Relaxed structures: Rh(111) on MgF2(110) (rutile structure)

The metal film is strained to fit the substrate, and the learned potential PET-MAD placed it. DFT then relaxed the substrate's upper half and the film's two nearest planes, with the rest of the film rigid.

The interface (48 F, 24 Mg and 52 Rh atoms), relaxed in r2SCAN+rVV10:
124
Lattice="-6.5114 3.0382 0 -6.5114 -9.1146 0 0 0 28.7351" pbc="T T F"
F -9.766 -6.081 5.5
F -9.766 -3.042 5.5
F -3.255 -3.042 5.5
F -3.255 -0.004 5.5
Mg -9.764 -4.561 6.635
Mg -9.764 -1.523 6.635
Mg -3.253 -1.523 6.635
Mg -3.253 1.515 6.635
F -7.736 -7.599 6.669
F -11.793 -4.56 6.673
F -7.736 -4.56 6.669
F -5.281 -4.56 6.673
F -7.736 -1.522 6.669
F -5.281 -1.522 6.673
F -1.224 -1.522 6.669
F -5.281 1.516 6.673
Mg -6.509 -6.079 6.85
Mg -6.509 -3.041 6.85
Mg -6.509 -0.003 6.85
Mg -6.509 3.035 6.85
F -9.764 -6.079 8.052
F -9.764 -3.04 8.052
F -3.253 -3.04 8.052
F -3.253 -0.002 8.052
F -6.511 -6.077 8.767
F -6.511 -3.039 8.767
F -6.511 0 8.767
F -6.511 3.038 8.767
F -8.483 -7.596 10.04
Mg -6.511 -7.596 10.04
Mg -9.767 -6.076 10.04
F -11.052 -4.557 10.04
F -8.483 -4.557 10.04
Mg -6.511 -4.557 10.04
F -4.54 -4.557 10.04
Mg -9.767 -3.038 10.04
Mg -3.256 -3.038 10.04
F -8.483 -1.519 10.04
Mg -6.511 -1.519 10.04
F -4.54 -1.519 10.04
F -1.971 -1.519 10.04
Mg -3.256 0 10.04
Mg -6.511 1.519 10.04
F -4.54 1.519 10.04
F -6.506 -6.083 11.34
F -6.512 -3.039 11.344
F -6.52 0.007 11.341
F -0.002 0.001 11.344
F -9.776 -6.076 11.987
F -9.78 -3.033 11.993
F -3.25 -3.041 11.992
F -3.253 0.003 11.988
F -7.774 -7.603 13.336
Mg -6.51 -6.082 13.327
Mg -9.755 -4.56 13.285
F -7.764 -4.568 13.309
Mg -3.26 -4.556 13.321
Mg -6.515 -3.037 13.342
F -5.268 -1.506 13.311
Mg -3.278 -1.512 13.288
Mg -6.523 0.01 13.328
Mg -0.006 0.003 13.333
F -5.26 1.532 13.334
Mg -3.262 1.523 13.279
F -11.755 -4.561 13.365
F -5.249 -4.571 13.355
F -7.782 -1.505 13.353
F -1.278 -1.51 13.366
F -9.724 -6.088 14.484
F -9.682 -3.071 14.496
F -3.344 -3.006 14.494
F -3.315 0.023 14.483
Rh -7.536 -8.162 16.704
Rh -9.562 -6.282 16.689
Rh -7.041 -5.588 16.695
Rh -4.569 -4.874 16.741
Rh -11.585 -4.402 16.717
Rh -9.059 -3.698 16.703
Rh -6.55 -3.013 16.694
Rh -4.046 -2.328 16.707
Rh -1.521 -1.623 16.727
Rh -8.536 -1.149 16.742
Rh -6.062 -0.438 16.696
Rh -3.546 0.241 16.687
Rh -5.568 2.138 16.698
Rh -8.089 -6.706 18.86
Rh -5.583 -6.005 18.899
Rh -12.588 -5.544 18.889
Rh -10.087 -4.836 18.872
Rh -7.595 -4.134 18.858
Rh -5.081 -3.432 18.892
Rh -2.571 -2.734 18.89
Rh -9.59 -2.262 18.893
Rh -7.08 -1.57 18.885
Rh -4.568 -0.872 18.857
Rh -2.07 -0.163 18.873
Rh -6.573 0.998 18.889
Rh -4.068 1.7 18.852
Rh -9.105 -7.836 21.04
Rh -6.601 -7.134 21.04
Rh -11.109 -5.966 21.04
Rh -8.604 -5.265 21.04
Rh -6.1 -4.564 21.04
Rh -3.596 -3.862 21.04
Rh -10.608 -3.395 21.04
Rh -8.104 -2.694 21.04
Rh -5.599 -1.993 21.04
Rh -3.095 -1.292 21.04
Rh -0.59 -0.591 21.04
Rh -7.603 -0.123 21.04
Rh -5.098 0.578 21.04
Rh -7.603 -8.225 23.227
Rh -9.606 -6.355 23.227
Rh -7.102 -5.654 23.227
Rh -4.597 -4.953 23.227
Rh -11.61 -4.486 23.227
Rh -9.105 -3.784 23.227
Rh -6.601 -3.083 23.227
Rh -4.096 -2.382 23.227
Rh -1.592 -1.681 23.227
Rh -8.604 -1.214 23.227
Rh -6.1 -0.513 23.227
Rh -3.596 0.189 23.227
Rh -5.599 2.058 23.227

The substrate's slab alone (48 F and 24 Mg atoms), relaxed in r2SCAN+rVV10:
72
Lattice="-6.5114 3.0382 0 -6.5114 -9.1146 0 0 0 28.7351" pbc="T T F"
F -9.766 -6.081 5.5
F -9.766 -3.042 5.5
F -3.255 -3.042 5.5
F -3.255 -0.004 5.5
Mg -9.764 -4.561 6.635
Mg -9.764 -1.523 6.635
Mg -3.253 -1.523 6.635
Mg -3.253 1.515 6.635
F -7.736 -7.599 6.669
F -11.793 -4.56 6.673
F -7.736 -4.56 6.669
F -5.281 -4.56 6.673
F -7.736 -1.522 6.669
F -5.281 -1.522 6.673
F -1.224 -1.522 6.669
F -5.281 1.516 6.673
Mg -6.509 -6.079 6.85
Mg -6.509 -3.041 6.85
Mg -6.509 -0.003 6.85
Mg -6.509 3.035 6.85
F -9.764 -6.079 8.052
F -9.764 -3.04 8.052
F -3.253 -3.04 8.052
F -3.253 -0.002 8.052
F -6.511 -6.077 8.767
F -6.511 -3.039 8.767
F -6.511 0 8.767
F -6.511 3.038 8.767
F -8.483 -7.596 10.04
Mg -6.511 -7.596 10.04
Mg -9.767 -6.076 10.04
F -11.052 -4.557 10.04
F -8.483 -4.557 10.04
Mg -6.511 -4.557 10.04
F -4.54 -4.557 10.04
Mg -9.767 -3.038 10.04
Mg -3.256 -3.038 10.04
F -8.483 -1.519 10.04
Mg -6.511 -1.519 10.04
F -4.54 -1.519 10.04
F -1.971 -1.519 10.04
Mg -3.256 0 10.04
Mg -6.511 1.519 10.04
F -4.54 1.519 10.04
F -6.511 -6.077 11.314
F -6.511 -3.039 11.314
F -6.511 0 11.314
F 0 0 11.314
F -9.764 -6.079 12.028
F -9.764 -3.04 12.028
F -3.253 -3.04 12.028
F -3.253 -0.002 12.028
Mg -6.507 -6.079 13.231
Mg -6.507 -3.041 13.231
Mg -6.507 -0.003 13.231
Mg -6.507 3.035 13.231
F -7.734 -7.598 13.411
F -11.792 -4.56 13.408
Mg -9.763 -4.562 13.445
F -7.734 -4.56 13.411
F -5.28 -4.56 13.408
Mg -9.763 -1.523 13.445
F -7.734 -1.522 13.411
F -5.28 -1.522 13.408
Mg -3.252 -1.523 13.445
F -1.223 -1.522 13.411
F -5.28 1.516 13.408
Mg -3.252 1.515 13.445
F -9.764 -6.081 14.579
F -9.764 -3.043 14.579
F -3.253 -3.043 14.579
F -3.253 -0.004 14.579

The strained film alone (52 Rh atoms), relaxed in r2SCAN+rVV10:
52
Lattice="-6.5114 3.0382 0 -6.5114 -9.1146 0 0 0 28.7351" pbc="T T F"
Rh -9.952 -6.737 16.779
Rh -7.447 -6.036 16.779
Rh -4.943 -5.335 16.779
Rh -11.955 -4.868 16.779
Rh -9.451 -4.167 16.779
Rh -6.946 -3.465 16.779
Rh -4.442 -2.764 16.779
Rh -1.938 -2.063 16.779
Rh -8.95 -1.596 16.779
Rh -6.446 -0.895 16.779
Rh -3.941 -0.193 16.779
Rh -1.437 0.508 16.779
Rh -5.945 1.676 16.779
Rh -6.476 -9.035 18.953
Rh -8.479 -7.166 18.953
Rh -5.975 -6.465 18.953
Rh -10.483 -5.296 18.953
Rh -7.979 -4.595 18.953
Rh -5.474 -3.894 18.953
Rh -2.97 -3.193 18.953
Rh -9.982 -2.725 18.953
Rh -7.478 -2.024 18.953
Rh -4.973 -1.323 18.953
Rh -2.469 -0.622 18.953
Rh -6.977 0.547 18.953
Rh -4.472 1.248 18.953
Rh -7.004 -7.59 21.121
Rh -11.512 -6.422 21.121
Rh -9.008 -5.721 21.121
Rh -6.503 -5.02 21.121
Rh -3.999 -4.319 21.121
Rh -11.011 -3.851 21.121
Rh -8.507 -3.15 21.121
Rh -6.002 -2.449 21.121
Rh -3.498 -1.748 21.121
Rh -0.994 -1.047 21.121
Rh -8.006 -0.579 21.121
Rh -5.502 0.122 21.121
Rh -2.997 0.823 21.121
Rh -10.01 -6.812 23.308
Rh -7.505 -6.11 23.308
Rh -5.001 -5.409 23.308
Rh -12.013 -4.942 23.308
Rh -9.509 -4.241 23.308
Rh -7.004 -3.54 23.308
Rh -4.5 -2.838 23.308
Rh -1.995 -2.137 23.308
Rh -9.008 -1.67 23.308
Rh -6.503 -0.969 23.308
Rh -3.999 -0.268 23.308
Rh -1.495 0.433 23.308
Rh -6.002 1.602 23.308
